Relaxed surfaces of Ta2Mo2C3 (R-3m)

Miller indices refer to the conventional cell with roughly a = 3.1 Å, c = 29.7 Å. A slab's termination, or an adsorbate's site, needn't be the most stable one. Unless it was free, the lattice is the bulk crystal's, which may come from another functional.

A (10-17) slab with C2 beyond the crystal's formula (C32Mo20Ta20), relaxed in r2SCAN:
72
Lattice="6.2262 0 0 -1.5565 11.6791 0 0 0 28.7287" pbc="T T F"
C 1.78 1.175 8.946
C -0.041 4.182 9.67
C 3.096 4.167 9.659
Mo 1.53 2.825 9.848
C -0.007 7.274 9.81
C 3.102 7.287 9.768
C 0.002 10.282 9.838
C 3.128 10.442 9.826
Ta 1.538 5.719 9.902
Ta 4.652 5.758 9.924
Mo 4.649 2.862 9.962
Ta 1.563 8.821 9.992
Ta 4.664 8.841 9.995
Mo 0.103 0.129 10.112
Mo 3.017 0.096 10.093
Mo -0.067 4.197 11.949
Mo 3.139 4.19 11.916
C 1.538 5.59 11.991
C 4.659 5.625 12.03
Ta 3.108 7.133 12.099
Ta -0.011 7.155 12.105
C 1.556 8.753 12.09
C 4.664 8.755 12.088
Ta 0.005 10.376 12.121
C 0.006 0.245 12.167
C 3.111 0.25 12.184
Ta 3.115 10.381 12.152
Mo 1.557 1.663 12.301
Mo 4.678 1.65 12.25
Mo 1.546 5.698 14.151
Mo 4.669 5.693 14.173
C -0.006 7.066 14.301
C 3.113 7.061 14.301
Ta 1.55 8.635 14.348
Ta 4.671 8.633 14.334
Ta 0.007 0.139 14.38
Ta 3.112 0.142 14.394
C 1.562 1.709 14.428
C 4.67 1.714 14.427
C 0 10.227 14.364
C 3.113 10.227 14.364
Mo 0.01 3.076 14.578
Mo 3.113 3.082 14.556
Mo 0 7.112 16.428
Mo 3.105 7.124 16.479
C 4.671 8.525 16.544
C 0 0.022 16.638
C 3.118 0.02 16.641
Ta 1.568 1.62 16.624
Ta 4.675 1.641 16.63
C 1.551 8.53 16.562
Ta -0.005 10.078 16.607
Ta 3.111 10.073 16.577
C 3.124 3.149 16.699
C 0.019 3.185 16.738
Mo 1.624 4.578 16.779
Mo 4.644 4.585 16.812
Mo 1.454 8.646 18.617
Mo 4.766 8.679 18.636
Ta 1.563 11.613 18.734
Ta 4.663 11.633 18.737
Ta 3.131 3.017 18.805
Ta 0.018 3.056 18.827
Mo 3.133 5.913 18.767
C 1.564 1.501 18.919
Mo 0.026 5.95 18.881
C 3.098 10.012 18.903
C -0.002 10.172 18.891
C 4.681 1.488 18.961
C 1.597 4.593 19.059
C 4.686 4.608 19.07
C -0.224 7.6 19.783

A (10-17) slab with CMo2Ta2 beyond the crystal's formula (C28Mo20Ta20), relaxed in r2SCAN:
68
Lattice="6.2262 0 0 -1.5565 11.6791 0 0 0 24.5379" pbc="T T F"
C 4.669 2.983 7.618
C 1.557 6.052 7.623
C -0.003 11.441 7.617
C 3.116 11.439 7.605
C 1.556 2.937 7.675
Ta 3.123 1.346 7.806
Ta -0.011 1.352 7.803
Mo 4.672 10.075 7.845
Ta 3.051 4.449 7.886
Ta 0.061 4.452 7.884
Mo 1.558 10.058 7.888
Mo 0.103 7.535 8.099
Mo 3.009 7.533 8.101
C 0.001 1.251 9.881
C 3.113 1.252 9.885
Mo 0.002 11.513 9.857
Mo 3.112 11.513 9.855
Ta 1.555 2.81 9.976
Ta 4.671 2.812 9.958
C 0.004 4.393 9.98
C 3.108 4.393 9.98
Ta 1.555 6.019 10.017
Ta 4.67 6.005 10.022
C -0.004 7.571 10.121
C 3.116 7.574 10.12
Mo 1.552 9.009 10.197
Mo 4.673 8.996 10.171
Mo -0.008 1.316 12.021
Mo 3.122 1.319 12.025
C 1.557 2.694 12.173
C 4.67 2.701 12.17
Ta 0 4.284 12.208
Ta 3.114 4.285 12.205
C 1.557 5.87 12.269
C 4.67 5.87 12.269
Ta -0.001 7.456 12.332
Ta 3.114 7.457 12.33
C 1.556 9.047 12.365
C 4.669 9.04 12.368
Mo -0.009 10.422 12.513
Mo 3.121 10.425 12.517
Mo 1.561 2.731 14.341
Mo 4.667 2.744 14.367
C -0.003 4.167 14.417
C 3.117 4.17 14.416
Ta 1.558 5.722 14.521
Ta 4.669 5.736 14.516
C 0.005 7.348 14.558
C 3.109 7.348 14.558
Ta 1.558 8.931 14.562
Ta 4.668 8.929 14.58
Mo 0.001 0.228 14.682
Mo 3.111 0.228 14.681
C 0.001 10.489 14.653
C 3.112 10.49 14.656
Mo 0.104 4.208 16.437
Mo 3.01 4.206 16.439
Mo 1.555 1.683 16.65
Mo 4.668 1.666 16.693
Ta 0.062 7.292 16.652
Ta 3.052 7.289 16.653
Ta -0.01 10.395 16.732
Ta 3.124 10.389 16.735
C -0.003 0.302 16.933
C 3.116 0.3 16.921
C 1.556 5.689 16.914
C 1.557 8.804 16.863
C 4.67 8.758 16.92
